Relaxed structures from a DFT study of these cases:
- RuO4 adsorbed on Ru(0001), with a quarter layer of O in hcp hollows (2×2)
- the reaction RuO4 → RuO3* + O* on Ru(0001), with a quarter layer of O in hcp hollows (2×2)

They can include metastable forms and reference structures, such as a clean host or a free molecule. Learned potentials proposed many of the starting structures, and made any amorphous part.

A slab (O8Ru65), relaxed in r2SCAN+rVV10 with the first 32 atoms held:
73
Lattice="10.788 0 0 -5.394 9.3427 0 0 0 25" pbc="T T F"
Ru 0 1.557 6
Ru 2.697 1.557 6
Ru 5.394 1.557 6
Ru 8.091 1.557 6
Ru -1.348 3.893 6
Ru 1.348 3.893 6
Ru 4.045 3.893 6
Ru 6.743 3.893 6
Ru -2.697 6.228 6
Ru 0 6.228 6
Ru 2.697 6.228 6
Ru 5.394 6.228 6
Ru -4.045 8.564 6
Ru -1.348 8.564 6
Ru 1.348 8.564 6
Ru 4.045 8.564 6
Ru 1.348 0.779 8.126
Ru 4.045 0.779 8.126
Ru 6.743 0.779 8.126
Ru 9.44 0.779 8.126
Ru 0 3.114 8.126
Ru 2.697 3.114 8.126
Ru 5.394 3.114 8.126
Ru 8.091 3.114 8.126
Ru -1.348 5.45 8.126
Ru 1.348 5.45 8.126
Ru 4.045 5.45 8.126
Ru 6.743 5.45 8.126
Ru -2.697 7.786 8.126
Ru 0 7.786 8.126
Ru 2.697 7.786 8.126
Ru 5.394 7.786 8.126
Ru 2.684 1.499 10.232
Ru -0.007 1.557 10.242
Ru 5.382 1.564 10.243
Ru 4.089 3.933 10.232
Ru -2.7 6.231 10.236
Ru 2.693 6.235 10.242
Ru 8.085 1.536 10.263
Ru -1.333 3.901 10.269
Ru 1.307 3.917 10.253
Ru 6.722 3.902 10.275
Ru 0.001 6.211 10.269
Ru 5.391 6.212 10.271
Ru -4.033 8.575 10.272
Ru -1.366 8.577 10.275
Ru 1.364 8.58 10.263
Ru 4.02 8.579 10.261
Ru 2.711 3.106 12.21
Ru 8.081 3.113 12.272
Ru -1.311 5.428 12.348
Ru -0.004 7.795 12.272
Ru 5.386 7.791 12.273
Ru 1.383 0.725 12.406
Ru 3.984 0.716 12.419
Ru 6.828 0.73 12.358
Ru 9.34 0.731 12.358
Ru -0.016 3.207 12.435
Ru 5.418 3.199 12.419
Ru 1.26 5.417 12.434
Ru 4.109 5.447 12.405
Ru 6.683 5.424 12.357
Ru -2.704 7.85 12.357
Ru 2.689 7.895 12.358
O -0.102 1.506 13.533
O 5.481 1.507 13.53
O -2.707 6.235 13.524
O 2.69 6.342 13.533
O 2.617 1.66 13.796
O 3.916 3.911 13.795
O 1.025 4.08 14.014
Ru 2.481 3.241 14.993
O 2.447 3.256 16.641

A slab (O8Ru65), relaxed in r2SCAN+rVV10 with the first 32 atoms held:
73
Lattice="10.788 0 0 -5.394 9.3427 0 0 0 25" pbc="T T F"
Ru 0 1.557 6
Ru 2.697 1.557 6
Ru 5.394 1.557 6
Ru 8.091 1.557 6
Ru -1.348 3.893 6
Ru 1.348 3.893 6
Ru 4.045 3.893 6
Ru 6.743 3.893 6
Ru -2.697 6.228 6
Ru 0 6.228 6
Ru 2.697 6.228 6
Ru 5.394 6.228 6
Ru -4.045 8.564 6
Ru -1.348 8.564 6
Ru 1.348 8.564 6
Ru 4.045 8.564 6
Ru 1.348 0.779 8.126
Ru 4.045 0.779 8.126
Ru 6.743 0.779 8.126
Ru 9.44 0.779 8.126
Ru 0 3.114 8.126
Ru 2.697 3.114 8.126
Ru 5.394 3.114 8.126
Ru 8.091 3.114 8.126
Ru -1.348 5.45 8.126
Ru 1.348 5.45 8.126
Ru 4.045 5.45 8.126
Ru 6.743 5.45 8.126
Ru -2.697 7.786 8.126
Ru 0 7.786 8.126
Ru 2.697 7.786 8.126
Ru 5.394 7.786 8.126
Ru 2.705 1.5 10.232
Ru 0.005 1.563 10.244
Ru 5.394 1.557 10.242
Ru 1.303 3.931 10.232
Ru -2.7 6.231 10.235
Ru 2.694 6.235 10.243
Ru 8.091 1.536 10.263
Ru -1.332 3.904 10.275
Ru 4.084 3.917 10.252
Ru 6.724 3.9 10.269
Ru -0.004 6.213 10.271
Ru 5.387 6.211 10.269
Ru -4.031 8.58 10.275
Ru -1.364 8.573 10.272
Ru 1.37 8.58 10.261
Ru 4.026 8.578 10.262
Ru 2.682 3.107 12.211
Ru 8.096 3.114 12.272
Ru 6.701 5.428 12.347
Ru 0.004 7.791 12.272
Ru 5.394 7.795 12.272
Ru 1.405 0.717 12.42
Ru 4.006 0.724 12.406
Ru 6.837 0.731 12.359
Ru 9.35 0.729 12.358
Ru -0.026 3.198 12.418
Ru 5.409 3.208 12.437
Ru -1.292 5.424 12.358
Ru 1.281 5.446 12.404
Ru 4.131 5.419 12.436
Ru -2.693 7.85 12.357
Ru 2.701 7.896 12.358
O -0.094 1.506 13.531
O 5.49 1.507 13.533
O -2.693 6.234 13.523
O 2.699 6.343 13.533
O 2.768 1.655 13.798
O 1.467 3.911 13.797
O 4.349 4.072 14.01
Ru 2.897 3.234 14.995
O 2.928 3.248 16.644

A slab (O8Ru65), relaxed in r2SCAN+rVV10 with the first 32 atoms held:
73
Lattice="10.788 0 0 -5.394 9.3427 0 0 0 25" pbc="T T F"
Ru 0 1.557 6
Ru 2.697 1.557 6
Ru 5.394 1.557 6
Ru 8.091 1.557 6
Ru -1.348 3.893 6
Ru 1.348 3.893 6
Ru 4.045 3.893 6
Ru 6.743 3.893 6
Ru -2.697 6.228 6
Ru 0 6.228 6
Ru 2.697 6.228 6
Ru 5.394 6.228 6
Ru -4.045 8.564 6
Ru -1.348 8.564 6
Ru 1.348 8.564 6
Ru 4.045 8.564 6
Ru 1.348 0.779 8.126
Ru 4.045 0.779 8.126
Ru 6.743 0.779 8.126
Ru 9.44 0.779 8.126
Ru 0 3.114 8.126
Ru 2.697 3.114 8.126
Ru 5.394 3.114 8.126
Ru 8.091 3.114 8.126
Ru -1.348 5.45 8.126
Ru 1.348 5.45 8.126
Ru 4.045 5.45 8.126
Ru 6.743 5.45 8.126
Ru -2.697 7.786 8.126
Ru 0 7.786 8.126
Ru 2.697 7.786 8.126
Ru 5.394 7.786 8.126
Ru 2.685 1.499 10.232
Ru -0.007 1.557 10.242
Ru 5.383 1.564 10.243
Ru 4.089 3.933 10.232
Ru -2.7 6.231 10.236
Ru 2.693 6.235 10.242
Ru 8.085 1.536 10.263
Ru -1.333 3.901 10.27
Ru 1.307 3.917 10.253
Ru 6.723 3.902 10.274
Ru 0.001 6.211 10.27
Ru 5.391 6.212 10.271
Ru -4.033 8.575 10.272
Ru -1.366 8.577 10.274
Ru 1.364 8.58 10.263
Ru 4.02 8.579 10.261
Ru 2.711 3.106 12.209
Ru 8.081 3.113 12.272
Ru -1.31 5.428 12.348
Ru -0.004 7.795 12.273
Ru 5.386 7.79 12.273
Ru 1.383 0.725 12.405
Ru 3.985 0.716 12.419
Ru 6.828 0.73 12.359
Ru 9.341 0.73 12.358
Ru -0.017 3.207 12.435
Ru 5.418 3.199 12.419
Ru 1.261 5.418 12.435
Ru 4.109 5.447 12.406
Ru 6.683 5.424 12.357
Ru -2.704 7.85 12.357
Ru 2.69 7.896 12.358
O -0.102 1.506 13.533
O 5.481 1.508 13.53
O -2.707 6.235 13.524
O 2.691 6.343 13.534
O 2.62 1.654 13.797
O 3.921 3.91 13.797
O 1.036 4.073 14.013
Ru 2.488 3.233 14.993
O 2.455 3.241 16.642

A slab (O8Ru65), relaxed in r2SCAN+rVV10 with the first 32 atoms held:
73
Lattice="10.788 0 0 -5.394 9.3427 0 0 0 25" pbc="T T F"
Ru 0 1.557 6
Ru 2.697 1.557 6
Ru 5.394 1.557 6
Ru 8.091 1.557 6
Ru -1.348 3.893 6
Ru 1.348 3.893 6
Ru 4.045 3.893 6
Ru 6.743 3.893 6
Ru -2.697 6.228 6
Ru 0 6.228 6
Ru 2.697 6.228 6
Ru 5.394 6.228 6
Ru -4.045 8.564 6
Ru -1.348 8.564 6
Ru 1.348 8.564 6
Ru 4.045 8.564 6
Ru 1.348 0.779 8.126
Ru 4.045 0.779 8.126
Ru 6.743 0.779 8.126
Ru 9.44 0.779 8.126
Ru 0 3.114 8.126
Ru 2.697 3.114 8.126
Ru 5.394 3.114 8.126
Ru 8.091 3.114 8.126
Ru -1.348 5.45 8.126
Ru 1.348 5.45 8.126
Ru 4.045 5.45 8.126
Ru 6.743 5.45 8.126
Ru -2.697 7.786 8.126
Ru 0 7.786 8.126
Ru 2.697 7.786 8.126
Ru 5.394 7.786 8.126
Ru 8.088 1.535 10.245
Ru 5.389 1.562 10.217
Ru -1.339 3.91 10.246
Ru -2.691 6.235 10.244
Ru 2.688 6.239 10.231
Ru 4.033 8.556 10.242
Ru -0.005 1.549 10.252
Ru 2.695 1.543 10.252
Ru 1.338 3.898 10.251
Ru 4.062 3.906 10.275
Ru 6.72 3.912 10.263
Ru 0.014 6.21 10.272
Ru 5.402 6.22 10.28
Ru -4.031 8.577 10.259
Ru -1.37 8.581 10.267
Ru 1.379 8.575 10.273
Ru 3.982 0.723 12.346
Ru 6.783 0.727 12.35
Ru 2.726 3.125 12.32
Ru 8.144 3.074 12.297
Ru 0.006 7.795 12.275
Ru 5.384 7.846 12.273
Ru -2.694 7.891 12.348
Ru 1.39 0.76 12.406
Ru 9.368 0.789 12.364
Ru -0.071 3.211 12.445
Ru 5.417 3.219 12.362
Ru 1.266 5.405 12.391
Ru 4.144 5.433 12.358
Ru 6.669 5.413 12.365
Ru -1.318 5.478 12.358
Ru 2.699 7.912 12.367
O 5.389 1.56 13.476
O -2.736 6.281 13.501
O 2.742 6.282 13.471
O 9.357 2.262 13.7
O 0.402 4.378 13.999
O 2.893 3.212 14.238
O 1.221 1.048 14.307
Ru 1.213 2.792 14.876
O 0.816 3.093 16.472

A slab (O8Ru65), relaxed in r2SCAN+rVV10 with the first 32 atoms held:
73
Lattice="10.788 0 0 -5.394 9.3427 0 0 0 25" pbc="T T F"
Ru 0 1.557 6
Ru 2.697 1.557 6
Ru 5.394 1.557 6
Ru 8.091 1.557 6
Ru -1.348 3.893 6
Ru 1.348 3.893 6
Ru 4.045 3.893 6
Ru 6.743 3.893 6
Ru -2.697 6.228 6
Ru 0 6.228 6
Ru 2.697 6.228 6
Ru 5.394 6.228 6
Ru -4.045 8.564 6
Ru -1.348 8.564 6
Ru 1.348 8.564 6
Ru 4.045 8.564 6
Ru 1.348 0.779 8.126
Ru 4.045 0.779 8.126
Ru 6.743 0.779 8.126
Ru 9.44 0.779 8.126
Ru 0 3.114 8.126
Ru 2.697 3.114 8.126
Ru 5.394 3.114 8.126
Ru 8.091 3.114 8.126
Ru -1.348 5.45 8.126
Ru 1.348 5.45 8.126
Ru 4.045 5.45 8.126
Ru 6.743 5.45 8.126
Ru -2.697 7.786 8.126
Ru 0 7.786 8.126
Ru 2.697 7.786 8.126
Ru 5.394 7.786 8.126
Ru 0.006 1.553 10.229
Ru 5.381 1.553 10.229
Ru -2.7 6.24 10.231
Ru 2.693 6.231 10.21
Ru 2.695 1.521 10.324
Ru 8.088 1.547 10.251
Ru -1.333 3.901 10.257
Ru 1.328 3.903 10.265
Ru 4.063 3.902 10.265
Ru 6.722 3.9 10.256
Ru 0.006 6.209 10.265
Ru 5.384 6.21 10.264
Ru -4.027 8.581 10.272
Ru -1.37 8.58 10.271
Ru 1.368 8.569 10.261
Ru 4.022 8.568 10.261
Ru 6.839 0.746 12.348
Ru 9.338 0.746 12.347
Ru 8.089 3.115 12.257
Ru -0.024 3.214 12.348
Ru 2.694 3.181 12.322
Ru 5.414 3.212 12.348
Ru -1.276 5.382 12.349
Ru 6.665 5.38 12.348
Ru 0.009 7.778 12.319
Ru 5.38 7.777 12.317
Ru 1.255 5.427 12.356
Ru 4.133 5.427 12.356
Ru 2.695 7.878 12.353
Ru 1.354 0.781 12.517
Ru 4.036 0.78 12.518
Ru -2.698 7.778 12.46
O -0.17 1.648 13.545
O 5.559 1.648 13.546
O -2.701 6.051 13.532
O 2.694 6.244 13.476
O -4.211 8.457 13.653
O -1.189 8.457 13.655
O 2.694 3.381 14.331
Ru 2.694 1.62 14.56
O 2.701 0.462 15.742

A slab (O8Ru65), relaxed in r2SCAN+rVV10 with the first 32 atoms held:
73
Lattice="10.788 0 0 -5.394 9.3427 0 0 0 25" pbc="T T F"
Ru 0 1.557 6
Ru 2.697 1.557 6
Ru 5.394 1.557 6
Ru 8.091 1.557 6
Ru -1.348 3.893 6
Ru 1.348 3.893 6
Ru 4.045 3.893 6
Ru 6.743 3.893 6
Ru -2.697 6.228 6
Ru 0 6.228 6
Ru 2.697 6.228 6
Ru 5.394 6.228 6
Ru -4.045 8.564 6
Ru -1.348 8.564 6
Ru 1.348 8.564 6
Ru 4.045 8.564 6
Ru 1.348 0.779 8.126
Ru 4.045 0.779 8.126
Ru 6.743 0.779 8.126
Ru 9.44 0.779 8.126
Ru 0 3.114 8.126
Ru 2.697 3.114 8.126
Ru 5.394 3.114 8.126
Ru 8.091 3.114 8.126
Ru -1.348 5.45 8.126
Ru 1.348 5.45 8.126
Ru 4.045 5.45 8.126
Ru 6.743 5.45 8.126
Ru -2.697 7.786 8.126
Ru 0 7.786 8.126
Ru 2.697 7.786 8.126
Ru 5.394 7.786 8.126
Ru -0.004 1.564 10.242
Ru 5.391 1.559 10.236
Ru -2.708 6.235 10.243
Ru 2.69 6.229 10.242
Ru 5.381 6.171 10.232
Ru -4.002 8.604 10.232
Ru 2.694 1.541 10.272
Ru 8.092 1.54 10.27
Ru -1.333 3.909 10.263
Ru 1.323 3.908 10.261
Ru 4.058 3.903 10.272
Ru 6.725 3.906 10.275
Ru -0.006 6.207 10.263
Ru -1.369 8.573 10.275
Ru 1.364 8.572 10.269
Ru 4.004 8.588 10.253
Ru 5.408 7.777 12.21
Ru 6.781 0.757 12.348
Ru 2.689 3.119 12.273
Ru 8.087 3.124 12.272
Ru -0.01 7.785 12.272
Ru 9.351 0.746 12.435
Ru 1.412 0.776 12.406
Ru 3.986 0.752 12.357
Ru -0.008 3.224 12.358
Ru 5.387 3.179 12.357
Ru -1.263 5.401 12.358
Ru 1.25 5.402 12.358
Ru 4.08 5.397 12.405
Ru 6.681 5.387 12.419
Ru -2.673 7.87 12.419
Ru 2.681 7.878 12.434
O 5.384 1.563 13.524
O -0.007 1.672 13.533
O -2.61 6.178 13.53
O 2.595 6.177 13.533
O 5.315 6.33 13.796
O -4.173 8.582 13.796
O 3.726 8.749 14.013
Ru 5.18 7.908 14.993
O 5.149 7.93 16.641

A slab (O8Ru65), relaxed in r2SCAN+rVV10 with the first 32 atoms held:
73
Lattice="10.788 0 0 -5.394 9.3427 0 0 0 25" pbc="T T F"
Ru 0 1.557 6
Ru 2.697 1.557 6
Ru 5.394 1.557 6
Ru 8.091 1.557 6
Ru -1.348 3.893 6
Ru 1.348 3.893 6
Ru 4.045 3.893 6
Ru 6.743 3.893 6
Ru -2.697 6.228 6
Ru 0 6.228 6
Ru 2.697 6.228 6
Ru 5.394 6.228 6
Ru -4.045 8.564 6
Ru -1.348 8.564 6
Ru 1.348 8.564 6
Ru 4.045 8.564 6
Ru 1.348 0.779 8.126
Ru 4.045 0.779 8.126
Ru 6.743 0.779 8.126
Ru 9.44 0.779 8.126
Ru 0 3.114 8.126
Ru 2.697 3.114 8.126
Ru 5.394 3.114 8.126
Ru 8.091 3.114 8.126
Ru -1.348 5.45 8.126
Ru 1.348 5.45 8.126
Ru 4.045 5.45 8.126
Ru 6.743 5.45 8.126
Ru -2.697 7.786 8.126
Ru 0 7.786 8.126
Ru 2.697 7.786 8.126
Ru 5.394 7.786 8.126
Ru -0.004 1.56 10.242
Ru 4.051 3.901 10.244
Ru -2.7 6.23 10.241
Ru 2.668 6.216 10.232
Ru -4.017 8.583 10.2
Ru 1.355 8.57 10.243
Ru 2.693 1.535 10.267
Ru 8.099 1.535 10.271
Ru 5.395 1.562 10.254
Ru -1.341 3.902 10.267
Ru 1.315 3.911 10.26
Ru 6.727 3.914 10.27
Ru -0.003 6.193 10.26
Ru 5.397 6.215 10.265
Ru -1.37 8.575 10.266
Ru 4.033 8.577 10.266
Ru 3.98 0.742 12.346
Ru 6.767 0.742 12.341
Ru 2.663 3.103 12.263
Ru 8.086 3.115 12.28
Ru 5.372 3.158 12.339
Ru -0.03 7.765 12.263
Ru 1.402 0.801 12.385
Ru -0.014 3.189 12.364
Ru -1.294 5.406 12.365
Ru 1.243 5.391 12.369
Ru 4.086 5.357 12.367
Ru -2.654 7.828 12.386
Ru 5.402 7.793 12.372
Ru 2.635 7.872 12.368
Ru 9.321 0.723 12.473
Ru 6.631 5.378 12.476
O 5.372 1.549 13.507
O -0.038 1.647 13.552
O -2.644 6.159 13.551
O -4.009 8.59 13.599
O 2.65 6.206 13.653
O 5.222 5.375 14.023
O 3.214 8.855 14.02
Ru 4.295 7.156 14.459
O 5.12 7.644 15.813
